Relaxed structures from a DFT study of Co(CH2CHCH2) adsorbed on Si-terminated CoSi2(111)

They can include metastable forms and reference structures, such as a clean host or a free molecule. Learned potentials proposed many of the starting structures, and made any amorphous part.

A slab (C3Co37H5Si72), relaxed in rev-vdW-DF2 with the first 54 atoms held:
117
Lattice="11.3475 0 0 -5.6737 9.8272 0 0 0 27.5" pbc="T T F"
Si 0 2.184 6
Si 3.783 2.184 6
Si 7.565 2.184 6
Si -1.891 5.46 6
Si 1.891 5.46 6
Si 5.674 5.46 6
Si -3.782 8.735 6
Si 0 8.735 6
Si 3.783 8.735 6
Co 1.891 1.092 6.772
Co 5.674 1.092 6.772
Co 9.456 1.092 6.772
Co 0 4.368 6.772
Co 3.783 4.368 6.772
Co 7.565 4.368 6.772
Co -1.891 7.643 6.772
Co 1.891 7.643 6.772
Co 5.674 7.643 6.772
Si 0 0 7.544
Si 3.783 0 7.544
Si 7.565 0 7.544
Si -1.891 3.276 7.544
Si 1.891 3.276 7.544
Si 5.674 3.276 7.544
Si -3.783 6.552 7.544
Si 0 6.552 7.544
Si 3.783 6.552 7.544
Si 1.891 1.092 9.088
Si 5.674 1.092 9.088
Si 9.456 1.092 9.088
Si 0 4.368 9.088
Si 3.783 4.368 9.088
Si 7.565 4.368 9.088
Si -1.891 7.643 9.088
Si 1.891 7.643 9.088
Si 5.674 7.643 9.088
Co 0 0 9.861
Co 3.783 0 9.861
Co 7.565 0 9.861
Co -1.891 3.276 9.861
Co 1.891 3.276 9.861
Co 5.674 3.276 9.861
Co -3.783 6.552 9.861
Co 0 6.552 9.861
Co 3.783 6.552 9.861
Si 0 2.184 10.633
Si 3.783 2.184 10.633
Si 7.565 2.184 10.633
Si -1.891 5.46 10.633
Si 1.891 5.46 10.633
Si 5.674 5.46 10.633
Si -3.782 8.735 10.633
Si 0 8.735 10.633
Si 3.783 8.735 10.633
Si -1.858 3.256 12.192
Si 1.932 3.253 12.197
Si 5.7 3.254 12.196
Si -3.753 6.534 12.194
Si 0.036 6.533 12.194
Si 3.814 6.53 12.184
Si -5.637 9.813 12.184
Si -1.857 9.811 12.197
Si 1.918 9.813 12.183
Co 0.037 2.168 12.938
Co 7.589 2.166 12.938
Co -1.863 5.444 12.934
Co 1.927 5.437 12.942
Co 5.696 5.438 12.941
Co -3.754 8.725 12.941
Co 0.032 8.724 12.943
Co 3.81 8.723 12.918
Co 3.814 2.162 12.955
Si 1.915 1.077 13.739
Si 5.701 1.076 13.741
Si 9.482 1.089 13.704
Si 3.807 4.349 13.737
Si 0.026 4.355 13.709
Si 7.585 4.353 13.708
Si -1.867 7.634 13.707
Si 1.911 7.624 13.705
Si 5.703 7.625 13.702
Si 3.807 8.719 15.166
Si 0.024 2.17 15.25
Si 3.811 2.159 15.275
Si 7.594 2.17 15.251
Si -1.864 5.443 15.255
Si 1.924 5.449 15.26
Si 5.694 5.45 15.258
Si -3.77 8.712 15.261
Si 0.038 8.711 15.263
Co 9.483 1.075 16
Co 0.032 4.349 16.011
Co 7.582 4.35 16.008
Co -1.867 7.635 16.003
Co 1.941 7.634 16.001
Co 5.67 7.639 16.001
Co 1.905 1.064 16.065
Co 5.713 1.063 16.069
Co 3.808 4.352 16.061
Si -1.873 3.27 16.678
Si 1.907 3.258 16.698
Si 5.699 3.259 16.704
Si -3.767 6.54 16.666
Si 0.02 6.54 16.669
Si -1.871 9.807 16.709
Si 0.019 0.008 16.759
Si 7.59 0.004 16.758
Si 3.801 6.512 16.784
Co 3.804 8.73 17.539
C 2.584 9.044 19.242
H 1.614 8.552 19.336
C 5.004 8.959 19.263
H 5.937 8.401 19.358
H 10.743 0.197 19.507
H 8.265 0.285 19.481
C 3.768 8.29 19.476
H 3.728 7.224 19.71

A slab (C3Co37H5Si72), relaxed in rev-vdW-DF2 with the first 54 atoms held:
117
Lattice="11.3475 0 0 -5.6737 9.8272 0 0 0 27.5" pbc="T T F"
Si 0 2.184 6
Si 3.783 2.184 6
Si 7.565 2.184 6
Si -1.891 5.46 6
Si 1.891 5.46 6
Si 5.674 5.46 6
Si -3.782 8.735 6
Si 0 8.735 6
Si 3.783 8.735 6
Co 1.891 1.092 6.772
Co 5.674 1.092 6.772
Co 9.456 1.092 6.772
Co 0 4.368 6.772
Co 3.783 4.368 6.772
Co 7.565 4.368 6.772
Co -1.891 7.643 6.772
Co 1.891 7.643 6.772
Co 5.674 7.643 6.772
Si 0 0 7.544
Si 3.783 0 7.544
Si 7.565 0 7.544
Si -1.891 3.276 7.544
Si 1.891 3.276 7.544
Si 5.674 3.276 7.544
Si -3.783 6.552 7.544
Si 0 6.552 7.544
Si 3.783 6.552 7.544
Si 1.891 1.092 9.088
Si 5.674 1.092 9.088
Si 9.456 1.092 9.088
Si 0 4.368 9.088
Si 3.783 4.368 9.088
Si 7.565 4.368 9.088
Si -1.891 7.643 9.088
Si 1.891 7.643 9.088
Si 5.674 7.643 9.088
Co 0 0 9.861
Co 3.783 0 9.861
Co 7.565 0 9.861
Co -1.891 3.276 9.861
Co 1.891 3.276 9.861
Co 5.674 3.276 9.861
Co -3.783 6.552 9.861
Co 0 6.552 9.861
Co 3.783 6.552 9.861
Si 0 2.184 10.633
Si 3.783 2.184 10.633
Si 7.565 2.184 10.633
Si -1.891 5.46 10.633
Si 1.891 5.46 10.633
Si 5.674 5.46 10.633
Si -3.782 8.735 10.633
Si 0 8.735 10.633
Si 3.783 8.735 10.633
Si -1.867 3.261 12.195
Si 1.921 3.256 12.193
Si 5.707 3.259 12.195
Si -3.756 6.541 12.171
Si 0.026 6.534 12.195
Si 3.817 6.534 12.194
Si -5.65 9.812 12.178
Si -1.859 9.811 12.179
Si 1.921 9.806 12.194
Co 0.018 2.168 12.943
Co 3.815 2.166 12.945
Co 7.593 2.16 12.948
Co 1.918 5.447 12.936
Co -1.873 5.451 12.949
Co -3.759 8.733 12.928
Co 0.023 8.721 12.94
Co 3.813 8.721 12.944
Co 5.705 5.447 12.95
Si 1.911 1.097 13.714
Si 5.695 1.073 13.722
Si 9.481 1.073 13.727
Si 0.016 4.358 13.701
Si 3.807 4.355 13.706
Si 7.588 4.355 13.699
Si -1.866 7.626 13.718
Si 1.913 7.636 13.71
Si 5.691 7.624 13.718
Si -3.763 8.722 15.147
Si 7.596 2.131 15.257
Si 0.031 2.161 15.256
Si 3.802 2.155 15.261
Si 1.92 5.44 15.252
Si -1.883 5.46 15.282
Si 5.713 5.45 15.278
Si 0 8.697 15.258
Si 3.834 8.697 15.263
Co 5.69 1.046 16.041
Co 1.916 1.083 16.023
Co 3.817 4.345 16.008
Co 7.591 4.317 15.987
Co 0.017 4.351 15.997
Co -1.91 7.631 16.027
Co 1.917 7.63 16.008
Co 5.737 7.611 16.027
Co 9.495 1.048 16.05
Si -1.861 3.235 16.653
Si 5.692 3.234 16.653
Si 1.91 3.274 16.658
Si 0.012 6.542 16.656
Si 3.808 6.537 16.666
Si 1.914 9.801 16.688
Si -0.008 0.022 16.811
Si 3.836 0.025 16.836
Si 7.592 6.458 16.927
Co -3.774 8.793 17.418
C 7.657 6.251 18.85
H -2.885 5.57 19.155
H 6.688 5.879 19.217
C -3.425 7.688 19.193
H 5.865 8.296 19.446
C -4.444 8.629 19.383
H -2.399 7.945 19.469
H -4.22 9.585 19.861

A slab (C3Co37H5Si72), relaxed in rev-vdW-DF2 with the first 54 atoms held:
117
Lattice="11.3475 0 0 -5.6737 9.8272 0 0 0 27.5" pbc="T T F"
Si 0 2.184 6
Si 3.783 2.184 6
Si 7.565 2.184 6
Si -1.891 5.46 6
Si 1.891 5.46 6
Si 5.674 5.46 6
Si -3.782 8.735 6
Si 0 8.735 6
Si 3.783 8.735 6
Co 1.891 1.092 6.772
Co 5.674 1.092 6.772
Co 9.456 1.092 6.772
Co 0 4.368 6.772
Co 3.783 4.368 6.772
Co 7.565 4.368 6.772
Co -1.891 7.643 6.772
Co 1.891 7.643 6.772
Co 5.674 7.643 6.772
Si 0 0 7.544
Si 3.783 0 7.544
Si 7.565 0 7.544
Si -1.891 3.276 7.544
Si 1.891 3.276 7.544
Si 5.674 3.276 7.544
Si -3.783 6.552 7.544
Si 0 6.552 7.544
Si 3.783 6.552 7.544
Si 1.891 1.092 9.088
Si 5.674 1.092 9.088
Si 9.456 1.092 9.088
Si 0 4.368 9.088
Si 3.783 4.368 9.088
Si 7.565 4.368 9.088
Si -1.891 7.643 9.088
Si 1.891 7.643 9.088
Si 5.674 7.643 9.088
Co 0 0 9.861
Co 3.783 0 9.861
Co 7.565 0 9.861
Co -1.891 3.276 9.861
Co 1.891 3.276 9.861
Co 5.674 3.276 9.861
Co -3.783 6.552 9.861
Co 0 6.552 9.861
Co 3.783 6.552 9.861
Si 0 2.184 10.633
Si 3.783 2.184 10.633
Si 7.565 2.184 10.633
Si -1.891 5.46 10.633
Si 1.891 5.46 10.633
Si 5.674 5.46 10.633
Si -3.782 8.735 10.633
Si 0 8.735 10.633
Si 3.783 8.735 10.633
Si -1.859 3.253 12.194
Si 1.927 3.255 12.197
Si 5.702 3.251 12.196
Si -3.752 6.534 12.192
Si 0.036 6.534 12.194
Si 3.816 6.527 12.184
Si -5.636 9.81 12.184
Si -1.856 9.815 12.196
Si 1.92 9.811 12.183
Co 0.034 2.163 12.945
Co 7.589 2.162 12.943
Co -1.862 5.442 12.933
Co 1.926 5.44 12.944
Co 5.699 5.436 12.936
Co -3.749 8.725 12.936
Co 0.031 8.726 12.943
Co 3.812 8.718 12.917
Co 3.81 2.168 12.955
Si 1.915 1.077 13.74
Si 5.695 1.079 13.74
Si 9.48 1.084 13.707
Si 7.588 4.35 13.708
Si 0.026 4.352 13.708
Si 3.807 4.355 13.74
Si -1.864 7.632 13.708
Si 1.91 7.626 13.706
Si 5.708 7.624 13.7
Si 5.704 5.445 15.249
Si -3.755 8.717 15.249
Si 3.81 8.719 15.165
Si 0.014 2.161 15.265
Si 3.805 2.171 15.275
Si 7.594 2.159 15.26
Si -1.863 5.443 15.254
Si 1.917 5.458 15.264
Si 0.035 8.722 15.259
Co 9.478 1.048 16.006
Co 0.03 4.35 16.007
Co 7.585 4.347 16.007
Co -1.864 7.636 16.007
Co 1.938 7.645 16.003
Co 5.696 7.631 15.995
Co 1.901 1.073 16.066
Co 5.701 1.076 16.064
Co 3.804 4.369 16.065
Si -1.872 3.261 16.669
Si 1.907 3.268 16.706
Si 5.694 3.271 16.704
Si -3.758 6.537 16.675
Si 0.022 6.542 16.669
Si -1.877 9.812 16.704
Si 3.82 6.532 16.755
Si -5.635 9.803 16.759
Si 1.891 9.824 16.79
Co 3.812 8.719 17.54
C 3.493 7.501 19.243
H 2.584 6.905 19.344
C 4.622 9.643 19.26
H 10.275 0.903 19.356
H 4.425 6.976 19.473
C 3.428 8.902 19.48
H 5.579 9.171 19.498
H 2.485 9.396 19.721
